Relaxed point defects in MgBeSe2 (I-42d)

Each is one defect in a periodic cell, named by the atoms that it adds and removes. Nearby atoms may have rearranged, and its site needn't be the most stable one. Unless it was free, the lattice is the bulk crystal's, which may come from another functional.

Sn in place of one Se atom (Be12Mg12Se23Sn, charge -2), loosely relaxed in r2SCAN:
48
Lattice="2.8222 -8.4665 -5.3575 2.8222 8.4665 -5.3575 8.4665 -2.8222 5.3575" pbc="T T T"
Mg 5.64 0.051 -10.668
Mg 5.683 -2.727 -8.11
Mg 5.663 2.746 -8.057
Be 8.527 -0.066 -7.975
Se 4.255 -4.38 -6.798
Se 7.064 -1.199 -6.621
Se 4.183 1.12 -6.638
Be 5.696 -5.53 -5.445
Mg 2.851 -2.841 -5.313
Mg 8.535 -2.806 -5.338
Be 5.623 -0.023 -5.337
Se 12.383 -4.244 -4.054
Se 6.845 1.421 -4.08
Se 4.496 4.239 -4.061
Sn 4.636 -7.05 -4.045
Se 6.854 -4.11 -4.005
Se 10.175 -1.416 -3.966
Se 4.432 -1.343 -3.94
Be 5.716 2.846 -2.763
Mg 8.373 -5.672 -2.685
Be 5.624 -2.775 -2.664
Mg 8.449 -0.009 -2.692
Be 11.274 2.771 -2.718
Be 11.278 -2.87 -2.642
Mg 2.733 0.084 -2.499
Se 9.868 -9.621 -1.388
Se 1.326 -1.712 -1.362
Se 4.322 1.78 -1.436
Se 7.088 3.997 -1.374
Se 7.149 -7.405 -1.267
Se 9.844 -4.016 -1.323
Se 4.194 -3.913 -1.349
Se 7.025 -1.615 -1.297
Se 9.85 1.641 -1.33
Mg 5.606 -5.691 -0.213
Be 8.547 -8.49 0.046
Be 2.807 -2.795 -0.023
Be 8.437 -2.841 0
Mg 5.505 0.043 0.037
Mg 11.266 -0.022 0.026
Be 8.42 2.809 -0.005
Se 7.287 -4.315 1.264
Se 7.25 1.416 1.326
Se 9.637 -7.07 1.374
Se 4.011 -1.521 1.376
Se 9.578 -1.415 1.355
Mg 5.721 -2.864 2.631
Be 8.446 0.037 2.678

Sn in place of one Se atom (Be12Mg12Se23Sn), relaxed in r2SCAN:
48
Lattice="2.8222 -8.4665 -5.3575 2.8222 8.4665 -5.3575 8.4665 -2.8222 5.3575" pbc="T T T"
Mg 5.659 -2.788 -8.059
Mg 5.705 2.645 -7.885
Be 8.411 0.091 -7.626
Se 4.259 -4.453 -6.708
Se 7.031 -1.217 -6.552
Se 4.202 1.075 -6.616
Be 5.854 -5.573 -5.501
Mg 2.851 -2.843 -5.294
Mg 8.544 -2.844 -5.307
Be 11.356 -0.056 -5.288
Be 5.615 -0.042 -5.266
Sn 4.712 -7.281 -4.296
Se 6.848 1.413 -4.058
Se 4.502 4.273 -4.07
Se 12.386 -4.277 -4.018
Se 6.851 -4.187 -3.998
Se 10.174 -1.436 -3.954
Se 4.46 -1.4 -3.92
Be 5.746 2.885 -2.797
Mg 8.448 -5.653 -2.66
Be 5.652 -2.815 -2.657
Mg 8.454 -0.028 -2.675
Be 11.286 2.727 -2.727
Be 11.274 -2.886 -2.634
Mg 2.784 0.071 -2.597
Se 1.355 -1.728 -1.453
Se 4.372 1.774 -1.503
Se 9.81 -9.592 -1.442
Se 9.86 1.642 -1.354
Se 7.106 4.059 -1.427
Se 4.239 -3.975 -1.316
Se 9.867 -4.017 -1.284
Se 7.034 -1.658 -1.285
Se 7.146 -7.305 -1.19
Mg 11.11 5.544 -0.155
Be 2.727 -2.796 -0.088
Mg 5.62 0.099 -0.052
Mg 5.675 -5.62 0.005
Be 8.469 -2.828 0.024
Mg 11.28 -0.001 0.008
Be 8.448 2.831 -0.043
Se 3.717 -1.143 1.239
Se 7.286 1.444 1.316
Se 9.722 -7.173 1.4
Se 7.309 -4.228 1.353
Se 9.608 -1.389 1.352
Mg 5.568 -2.705 2.533
Be 8.471 0.04 2.664

Sn in place of one Se atom (Be12Mg12Se23Sn, charge +2), relaxed in r2SCAN:
48
Lattice="2.8222 -8.4665 -5.3575 2.8222 8.4665 -5.3575 8.4665 -2.8222 5.3575" pbc="T T T"
Sn 6.766 0.929 -8.674
Mg 5.616 -2.869 -8.229
Be 8.742 -0.02 -7.565
Mg 5.197 3.495 -7.211
Se 4.369 1.08 -6.852
Se 4.229 -4.487 -6.765
Se 7.027 -1.256 -6.717
Be 5.938 -5.274 -5.748
Mg 2.856 -2.822 -5.364
Mg 8.55 -2.924 -5.334
Be 5.661 -0.046 -5.341
Se 4.509 4.175 -4.207
Se 12.306 -4.362 -4.089
Se 6.82 1.386 -4.1
Se 6.776 -4.289 -4.016
Se 4.492 -1.4 -4.03
Se 10.18 -1.445 -4.046
Be 11.251 -2.911 -2.762
Mg 8.501 -0.004 -2.758
Be 5.67 2.796 -2.804
Mg 8.521 -5.69 -2.701
Be 5.691 -2.738 -2.712
Mg 2.799 -0.007 -2.717
Se 7.042 3.959 -1.465
Se 9.872 -9.612 -1.417
Se 9.896 -3.998 -1.355
Se 1.42 -1.669 -1.369
Se 7.104 -1.63 -1.386
Se 9.9 1.642 -1.412
Se 4.243 1.681 -1.435
Se 4.4 -3.763 -1.185
Se 7.257 -7.258 -1.123
Mg 11.049 5.489 -0.156
Be 8.46 -2.848 -0.053
Mg 11.177 -0.089 -0.052
Mg 5.644 0.008 -0.062
Be 8.401 2.736 -0.105
Mg 5.683 -5.624 0.015
Be 2.834 -2.667 0.05
Be 8.618 -8.523 0.081
Se 7.329 -4.197 1.34
Se 9.608 -1.459 1.303
Se 7.296 1.363 1.274
Se 9.725 -7.069 1.393
Se 3.86 -1.179 1.388
Be 8.469 -5.634 2.622
Mg 5.595 -2.764 2.586
Be 8.46 -0.037 2.596

Sn in place of one Se atom (Be12Mg12Se23Sn, charge +4), loosely relaxed in r2SCAN:
48
Lattice="2.8222 -8.4665 -5.3575 2.8222 8.4665 -5.3575 8.4665 -2.8222 5.3575" pbc="T T T"
Sn 5.626 0.978 -9.459
Mg 5.741 -2.854 -8.109
Be 8.77 -0.273 -7.634
Mg 5.093 3.617 -7.117
Se 4.29 -4.471 -6.702
Se 7.084 -1.179 -6.69
Se 4.306 1.183 -6.737
Be 6.002 -5.25 -5.675
Mg 8.524 -2.865 -5.303
Mg 2.942 -2.781 -5.314
Be 11.303 -0.073 -5.318
Be 5.715 0.009 -5.315
Se 4.597 4.221 -4.13
Se 6.823 -4.246 -3.964
Se 12.503 -4.16 -3.981
Se 4.567 -1.356 -3.99
Se 10.151 -1.418 -3.984
Se 6.876 1.408 -4.039
Be 5.773 2.832 -2.761
Mg 8.549 -5.636 -2.674
Be 5.733 -2.714 -2.668
Mg 8.495 0.008 -2.673
Be 11.198 -2.801 -2.612
Mg 2.895 0.019 -2.636
Se 1.465 -1.706 -1.379
Se 4.339 1.763 -1.401
Se 7.196 4.053 -1.401
Se 9.916 -9.735 -1.297
Se 7.168 -7.294 -1.275
Se 9.915 -3.991 -1.276
Se 7.136 -1.626 -1.287
Se 9.973 1.679 -1.334
Se 4.429 -3.822 -1.198
Mg 10.262 4.539 -1.191
Mg 5.764 0.131 -0.053
Mg 5.706 -5.662 0.028
Be 8.521 -2.809 0.013
Be 2.9 -2.698 0.04
Be 8.437 2.738 -0.03
Mg 11.213 -0.057 0.132
Se 9.777 -7.171 1.304
Se 3.88 -1.103 1.253
Se 7.374 -4.236 1.404
Se 9.637 -1.471 1.411
Se 7.412 1.418 1.393
Mg 5.484 -2.696 2.339
Be 8.611 -5.753 2.556
Be 8.561 -0.05 2.707

Sn in place of one Se atom (Be12Mg12Se23Sn, charge -1, atomic moments summing to 0.5 μB), relaxed in r2SCAN:
48
Lattice="2.8222 -8.4665 -5.3575 2.8222 8.4665 -5.3575 8.4665 -2.8222 5.3575" pbc="T T T"
Mg 5.693 -2.743 -8.106
Mg 5.54 2.699 -8.051
Be 8.554 -0.058 -7.9
Se 4.261 -4.4 -6.813
Se 7.078 -1.203 -6.62
Se 4.175 1.089 -6.614
Be 5.728 -5.552 -5.52
Mg 2.848 -2.851 -5.351
Mg 8.535 -2.818 -5.323
Mg 13.985 -2.719 -5.295
Be 5.643 -0.042 -5.326
Se 6.842 1.402 -4.058
Se 4.504 4.237 -4.063
Sn 4.686 -7.048 -4.04
Se 6.843 -4.174 -4.031
Se 12.381 -4.245 -4.027
Se 4.456 -1.403 -3.974
Se 10.179 -1.41 -3.963
Be 5.707 2.837 -2.763
Mg 8.397 -5.683 -2.686
Be 5.629 -2.831 -2.687
Mg 8.462 -0.011 -2.672
Be 11.286 2.837 -2.661
Be 11.259 -2.874 -2.632
Mg 2.775 0.042 -2.635
Se 4.305 1.732 -1.464
Se 9.842 -9.571 -1.387
Se 4.191 -3.997 -1.388
Se 7.076 3.998 -1.374
Se 9.836 -4.026 -1.322
Se 7.023 -1.659 -1.327
Se 1.357 -1.621 -1.305
Se 9.867 1.664 -1.328
Se 7.121 -7.354 -1.235
Mg 5.634 -5.645 -0.074
Be 2.813 -2.816 -0.037
Be 8.44 -2.834 -0.007
Mg 5.564 0.025 -0.015
Mg 11.267 -0.008 0.024
Be 8.43 2.82 -0.015
Be 8.523 -8.45 0.067
Se 7.304 -4.257 1.319
Se 3.999 -1.474 1.332
Se 9.578 -1.406 1.337
Se 7.26 1.418 1.306
Se 9.634 -7.027 1.393
Mg 5.681 -2.823 2.647
Be 8.449 0.043 2.655

Sn in place of one Se atom (Be12Mg12Se23Sn, charge +3, atomic moments summing to 0.5 μB), loosely relaxed in r2SCAN:
48
Lattice="2.8222 -8.4665 -5.3575 2.8222 8.4665 -5.3575 8.4665 -2.8222 5.3575" pbc="T T T"
Mg 5.715 -2.784 -8.045
Mg 5.498 2.978 -7.826
Be 8.74 -0.31 -7.665
Se 4.246 -4.447 -6.671
Se 7.062 -1.13 -6.635
Se 4.238 1.188 -6.573
Be 5.98 -5.241 -5.675
Be 5.661 5.61 -5.366
Mg 2.883 -2.723 -5.322
Be 11.284 -0.032 -5.304
Mg 8.506 2.791 -5.292
Mg 8.498 -2.801 -5.237
Be 5.676 0.064 -5.249
Mg 2.857 2.869 -5.233
Sn 3.185 -7.628 -4.583
Se 6.803 -4.248 -3.955
Se 12.563 -4.057 -3.962
Se 4.55 -1.375 -3.97
Se 4.57 4.277 -3.97
Se 10.141 -1.358 -3.941
Se 6.854 1.442 -3.942
Mg 8.534 -5.618 -2.654
Mg 2.868 0.045 -2.683
Be 5.741 2.878 -2.665
Be 5.66 -2.769 -2.635
Be 11.27 -2.707 -2.569
Mg 8.472 0.026 -2.59
Se 1.533 -1.757 -1.449
Se 4.298 1.729 -1.351
Se 9.914 -9.69 -1.296
Se 7.126 -7.303 -1.312
Se 4.326 -3.981 -1.279
Se 9.893 -3.936 -1.302
Se 7.066 -1.649 -1.269
Se 9.956 1.729 -1.291
Se 7.152 4.079 -1.298
Mg 10.401 4.542 -1.152
Be 8.5 -2.771 0.031
Mg 5.734 0.107 0.008
Be 8.466 2.82 0.028
Se 9.683 -7.081 1.243
Se 3.88 -1.206 1.245
Se 7.341 -4.203 1.427
Se 9.647 -1.395 1.375
Se 7.4 1.457 1.404
Mg 5.466 -2.723 2.453
Be 8.606 -5.759 2.576
Be 8.544 -0.018 2.683

Sn in place of one Se atom (Be24Mg24Se47Sn, charge +1, atomic moments summing to 0.5 μB), relaxed in r2SCAN:
96
Lattice="-8.4665 -8.4665 -5.3575 8.4665 -8.4665 -5.3575 5.6443 -5.6443 10.715" pbc="T T T"
Mg -0.129 -14.072 -7.817
Se 1.441 -12.452 -6.683
Se -4.218 -12.4 -6.664
Se 1.371 -18.193 -6.481
Mg 2.814 -14.09 -5.263
Be 0 -11.267 -5.343
Be 5.632 -11.311 -5.343
Mg 2.829 -8.47 -5.341
Sn -6.417 -7.277 -4.154
Se -4.67 -9.628 -4.06
Se 4.513 -18.326 -3.983
Se 1.125 -15.502 -3.967
Se 4.503 -12.691 -3.973
Se -1.183 -12.65 -4.004
Se 1.157 -9.875 -4.005
Se 6.777 -9.904 -3.986
Se -1.161 -7.039 -4.01
Se 4.498 -7.044 -4.004
Mg 2.82 -16.925 -2.661
Be 5.67 -14.108 -2.654
Mg 2.826 -11.276 -2.652
Mg 8.483 -11.282 -2.658
Mg -2.861 -11.192 -2.689
Be 5.623 -8.467 -2.67
Be 0.008 -8.445 -2.679
Mg -2.831 -5.648 -2.663
Mg 2.834 -5.607 -2.676
Be -0.023 -14.073 -2.647
Be -5.679 -8.513 -2.194
Se 4.222 -20.881 -1.361
Se 1.422 -7.282 -1.355
Se 4.256 -15.277 -1.337
Se -1.416 -15.238 -1.322
Se 1.418 -12.952 -1.329
Se 7.084 -12.953 -1.333
Se -1.412 -9.59 -1.338
Se 4.236 -9.603 -1.332
Se 7.03 -7.366 -1.269
Se -1.416 -3.967 -1.347
Se -4.188 -7.286 -1.185
Be 2.824 -19.755 0.019
Mg 0.003 -16.918 -0.008
Mg 5.675 -16.941 -0.005
Be -2.824 -14.077 -0.014
Be 2.85 -14.113 -0.015
Be 8.474 -14.113 0.012
Mg 0.008 -11.272 -0.013
Mg 5.684 -11.265 -0.024
Be 2.825 -8.433 -0.016
Mg 0.018 -5.617 -0.013
Mg 5.628 -5.63 0.039
Be 2.768 -2.792 -0.033
Mg 11.325 -11.36 0.138
Be -2.758 -8.457 0.083
Be 8.436 -8.486 0.123
Se 1.7 -15.532 1.323
Se 7.326 -15.537 1.342
Se -1.668 -12.679 1.322
Se 4.043 -12.702 1.278
Se 1.695 -9.853 1.295
Se 3.964 -7.032 1.35
Se 1.679 -4.189 1.333
Se 4.013 -18.363 1.356
Se 9.595 -12.727 1.396
Se 7.283 -9.884 1.417
Se -1.616 -7.023 1.364
Mg 0.02 -14.092 2.615
Be 2.929 -11.248 2.563
Be 2.839 -16.917 2.687
Be 8.483 -16.941 2.656
Mg 5.669 -14.103 2.669
Mg 11.264 -14.127 2.691
Be -2.797 -11.276 2.665
Be 8.461 -11.295 2.728
Mg 0.061 -8.431 2.66
Mg 5.632 -8.429 2.704
Be 2.827 -5.613 2.681
Se 1.535 -12.414 3.826
Se 4.242 -15.762 4.025
Se 9.874 -15.803 4.032
Se 7.055 -12.453 4.047
Se -1.379 -10.103 3.961
Se 4.253 -10.122 4.007
Se 9.888 -10.133 4.04
Se 1.438 -6.771 4.033
Se 4.235 -4.432 3.994
Be 0.163 -11.232 5.077
Mg 2.851 -14.034 5.298
Mg 2.841 -8.464 5.349
Be 5.646 -11.283 5.354
Se 1.163 -9.906 6.666
Se 6.8 -9.868 6.681
Se 4.483 -7.027 6.686
Be 5.625 -8.476 7.991
Se 7.061 -7.314 9.299
Mg 5.466 -5.78 10.55
